Relaxed structures: P-3m1 MgI2(0001) on Pnma PbBi2S4(100)

4 cells of MgI2(0001) on 1 of PbBi2S4(100), with [11-20] along [010]; the film is strained by +0.9% and −1.8% in the plane and +0.5% along its normal. The learned potential PET-MAD placed the film on the substrate, for up to three pairs of terminations. DFT then relaxed up to 6 Å on each side of the interface, with the rest of the substrate held and the rest of the film rigid, and the same atoms of each slab alone.

The interface (16 Bi, 24 I, 12 Mg, 8 Pb and 32 S atoms), relaxed in r2SCAN+rVV10:
92
Lattice="4.0817 0 0 0 14.526 0 0 0 56" pbc="T T F"
S 3.057 9.945 6.8
S 1.007 2.711 7.197
Pb 3.105 4.822 7.266
Pb 1.017 11.632 7.572
S 1.011 6.89 8.187
Bi 3.077 1.615 8.895
Bi 3.063 8.67 9.054
S 3.061 13.265 9.345
S 3.063 4.171 9.91
S 1.014 10.339 10.06
S 1.015 1.335 10.777
Bi 1.02 5.76 10.889
Bi 1.015 13.184 11.193
S 3.061 7.442 11.994
S 3.061 11.62 12.858
Pb 3.061 2.213 13.024
Pb 1.02 9.476 12.972
S 1.02 4.357 13.138
S 1.02 0.179 14.002
Bi 3.061 5.847 14.735
Bi 3.061 12.946 15.145
S 3.061 8.591 15.309
S 3.061 3.098 15.731
S 1.02 11.428 16.141
S 1.02 5.936 16.563
Bi 1.02 1.58 16.728
Bi 1.02 8.679 17.137
S 3.061 14.347 17.87
S 3.061 10.169 18.734
Pb 1.02 12.313 18.848
Pb 3.061 5.05 18.9
S 1.02 2.906 19.014
S 1.02 7.084 19.878
Bi 3.061 1.416 20.611
Bi 3.061 8.843 21.021
S 3.061 13.199 21.186
S 3.061 4.165 21.607
S 1.02 10.361 22.017
S 1.02 1.327 22.439
Bi 1.02 5.683 22.604
Bi 1.02 13.11 23.013
S 3.061 7.442 23.747
Pb 1.022 9.551 24.631
S 3.061 11.694 24.637
Pb 3.059 2.257 24.854
S 1.015 4.352 24.875
S 1.016 0.307 26.226
Bi 3.051 5.711 26.637
S 3.056 8.783 27.155
Bi 3.059 12.831 27.282
S 3.058 3.196 27.436
S 1.009 6.045 28.39
Bi 1.018 1.552 28.524
S 1.017 11.513 28.479
Bi 1.015 8.774 28.79
S 3.058 14.5 29.399
I 3.066 2.667 32.144
I 3.066 9.911 32.121
I 1.032 6.287 32.16
I 1.022 13.509 32.252
Mg 1.024 1.411 33.835
Mg 3.068 5.063 33.834
Mg 1.026 8.681 33.827
Mg 3.063 12.378 33.894
I 1.025 3.856 35.499
I 3.067 7.484 35.506
I 1.023 11.077 35.515
I 3.064 0.261 35.563
I 3.058 2.618 39.063
I 1.018 6.249 39.063
I 3.058 9.881 39.063
I 1.018 13.512 39.063
Mg 1.018 1.407 40.737
Mg 3.058 5.039 40.737
Mg 1.018 8.67 40.737
Mg 3.058 12.302 40.737
I 3.058 0.197 42.41
I 1.018 3.828 42.41
I 3.058 7.46 42.41
I 1.018 11.091 42.41
I 3.051 2.589 45.934
I 1.01 6.221 45.934
I 3.051 9.852 45.934
I 1.01 13.484 45.934
Mg 1.01 1.379 47.599
Mg 3.051 5.01 47.599
Mg 1.01 8.642 47.599
Mg 3.051 12.273 47.599
I 3.053 0.168 49.259
I 1.012 3.8 49.259
I 3.053 7.431 49.259
I 1.012 11.063 49.259

The strained slab of P-3m1 MgI2(0001) alone (24 I and 12 Mg atoms), relaxed in r2SCAN+rVV10:
36
Lattice="4.0817 0 0 0 14.526 0 0 0 30.24" pbc="T T F"
I 3.054 2.656 6.602
I 1.01 6.287 6.599
I 3.049 9.915 6.603
I 1.011 13.548 6.601
Mg 1.01 1.444 8.262
Mg 3.05 5.076 8.265
Mg 1.009 8.706 8.265
Mg 3.051 12.339 8.265
I 3.051 0.233 9.931
I 1.009 3.862 9.93
I 3.049 7.493 9.929
I 1.011 11.125 9.93
I 3.051 2.624 13.445
I 1.01 6.256 13.445
I 3.051 9.887 13.445
I 1.01 13.519 13.445
Mg 1.01 1.414 15.118
Mg 3.051 5.045 15.118
Mg 1.01 8.677 15.118
Mg 3.051 12.308 15.118
I 3.051 0.203 16.792
I 1.01 3.835 16.792
I 3.051 7.466 16.792
I 1.01 11.098 16.792
I 3.044 2.596 20.315
I 1.003 6.227 20.315
I 3.044 9.859 20.315
I 1.003 13.49 20.315
Mg 1.003 1.386 21.981
Mg 3.044 5.017 21.981
Mg 1.003 8.649 21.981
Mg 3.044 12.28 21.981
I 3.046 0.175 23.641
I 1.005 3.806 23.641
I 3.046 7.438 23.641
I 1.005 11.069 23.641

The interface (16 Bi, 24 I, 12 Mg, 8 Pb and 32 S atoms), relaxed in r2SCAN+rVV10:
92
Lattice="4.0817 0 0 0 14.526 0 0 0 56" pbc="T T F"
S 1.018 0.078 6.699
Bi 3.055 5.809 7.44
Bi 3.056 13.04 7.584
S 3.061 8.533 7.708
S 3.061 3.069 7.822
S 1.021 11.366 8.708
Bi 1.02 1.684 8.882
S 1.016 5.821 9.052
Bi 1.023 8.879 9.488
S 3.06 14.204 9.926
S 3.06 10.175 11.283
Pb 1.023 12.296 11.274
S 1.018 2.831 11.536
Pb 3.072 4.955 11.532
S 1.02 7.084 12.422
Bi 3.061 1.416 13.155
Bi 3.061 8.843 13.565
S 3.061 13.199 13.73
S 3.061 4.165 14.151
S 1.02 10.361 14.562
S 1.02 1.327 14.983
Bi 1.02 5.683 15.148
Bi 1.02 13.11 15.557
S 3.061 7.442 16.291
S 3.061 11.62 17.154
Pb 3.061 2.213 17.32
Pb 1.02 9.476 17.269
S 1.02 4.357 17.435
S 1.02 0.179 18.298
Bi 3.061 5.847 19.032
Bi 3.061 12.946 19.441
S 3.061 8.591 19.606
S 3.061 3.098 20.028
S 1.02 11.428 20.438
S 1.02 5.936 20.859
Bi 1.02 1.58 21.024
Bi 1.02 8.679 21.434
S 3.061 14.347 22.167
S 3.061 10.169 23.031
Pb 1.02 12.313 23.145
Pb 3.061 5.05 23.197
S 1.02 2.906 23.311
S 1.02 7.084 24.175
Bi 3.06 1.341 24.933
Bi 3.06 8.781 25.288
S 3.057 13.18 25.381
S 3.058 4.213 26.076
S 1.019 10.36 26.254
S 1.02 1.276 26.78
Bi 1.021 5.856 27.086
Bi 1.026 12.907 27.271
S 3.056 7.639 28.027
Pb 3.061 2.834 28.562
Pb 1.03 9.667 28.915
S 3.055 11.82 28.936
S 1.019 4.522 29.3
I 1.004 13.902 32.175
I 3.046 3.01 32.263
I 1.003 6.691 32.289
I 3.045 10.227 32.312
Mg 1.004 1.764 33.904
Mg 3.044 5.467 33.937
Mg 3.045 12.706 33.865
Mg 1.003 9.031 34.016
I 3.045 0.568 35.577
I 1.003 4.201 35.581
I 1.003 11.509 35.579
I 3.043 7.832 35.687
I 3.034 2.959 39.153
I 0.993 6.59 39.153
I 3.034 10.222 39.153
I 0.993 13.853 39.153
Mg 0.993 1.748 40.826
Mg 3.034 5.38 40.826
Mg 0.993 9.011 40.826
Mg 3.034 12.643 40.826
I 3.034 0.538 42.499
I 0.993 4.169 42.499
I 3.034 7.801 42.499
I 0.993 11.432 42.499
I 3.026 2.93 46.023
I 0.985 6.562 46.023
I 3.026 10.194 46.023
I 0.985 13.825 46.023
Mg 0.985 1.72 47.689
Mg 3.026 5.352 47.689
Mg 0.985 8.983 47.689
Mg 3.026 12.615 47.689
I 3.028 0.509 49.348
I 0.987 4.141 49.348
I 3.028 7.772 49.348
I 0.987 11.404 49.348

The interface (16 Bi, 24 I, 12 Mg, 8 Pb and 32 S atoms), relaxed in r2SCAN+rVV10:
92
Lattice="4.0817 0 0 0 14.526 0 0 0 57.6" pbc="T T F"
S 1.024 4.572 7.015
Pb 3.06 2.688 7.078
S 1.024 0.263 8.231
Bi 3.05 5.909 8.832
S 3.062 8.697 9.111
Bi 3.059 13.088 9.171
S 3.067 3.2 9.77
S 1.023 11.533 10.241
S 1.02 6.029 10.61
Bi 1.028 1.643 10.664
Bi 1.023 8.86 10.887
S 3.067 14.248 11.534
S 3.061 10.169 12.805
Pb 1.02 12.313 12.919
Pb 3.061 5.05 12.971
S 1.02 2.906 13.085
S 1.02 7.084 13.949
Bi 3.061 1.416 14.682
Bi 3.061 8.843 15.092
S 3.061 13.199 15.257
S 3.061 4.165 15.678
S 1.02 10.361 16.088
S 1.02 1.327 16.51
Bi 1.02 5.683 16.675
Bi 1.02 13.11 17.084
S 3.061 7.442 17.818
S 3.061 11.62 18.681
Pb 3.061 2.213 18.847
Pb 1.02 9.476 18.796
S 1.02 4.357 18.962
S 1.02 0.179 19.825
Bi 3.061 5.847 20.559
Bi 3.061 12.946 20.968
S 3.061 8.591 21.133
S 3.061 3.098 21.555
S 1.02 11.428 21.965
S 1.02 5.936 22.387
Bi 1.02 1.58 22.551
Bi 1.02 8.679 22.961
S 3.061 14.347 23.694
S 3.061 10.169 24.558
Pb 3.061 5.05 24.724
Pb 1.02 12.313 24.672
S 1.02 2.906 24.838
S 1.007 6.995 26.093
Bi 3.056 1.59 26.781
Bi 3.046 8.915 26.945
S 3.044 13.303 26.994
S 3.049 4.311 27.429
S 1.003 10.487 27.784
Bi 1.005 5.853 28.475
S 1.019 1.434 28.557
Bi 1.029 13.142 28.798
S 3.045 7.574 29.448
Pb 0.984 9.873 30.456
S 3.024 11.816 30.509
I 0.927 5.44 33.443
I 2.968 1.752 33.47
I 2.976 9.053 33.58
I 0.935 12.669 33.613
Mg 2.966 4.177 35.096
Mg 0.927 0.57 35.195
Mg 0.931 7.805 35.229
Mg 2.972 11.516 35.282
I 0.924 3.01 36.81
I 2.969 6.574 36.851
I 0.929 10.228 36.913
I 2.969 13.93 36.926
I 2.945 1.742 40.425
I 0.904 5.374 40.425
I 2.945 9.005 40.425
I 0.904 12.637 40.425
Mg 0.904 0.532 42.099
Mg 2.945 4.163 42.099
Mg 0.904 7.795 42.099
Mg 2.945 11.426 42.099
I 0.904 2.953 43.772
I 2.945 6.584 43.772
I 0.904 10.216 43.772
I 2.945 13.847 43.772
I 2.937 1.714 47.295
I 0.896 5.345 47.295
I 2.937 8.977 47.295
I 0.896 12.608 47.295
Mg 0.896 0.504 48.961
Mg 2.937 4.135 48.961
Mg 0.896 7.767 48.961
Mg 2.937 11.398 48.961
I 0.898 2.924 50.621
I 2.939 6.556 50.621
I 0.898 10.187 50.621
I 2.939 13.819 50.621
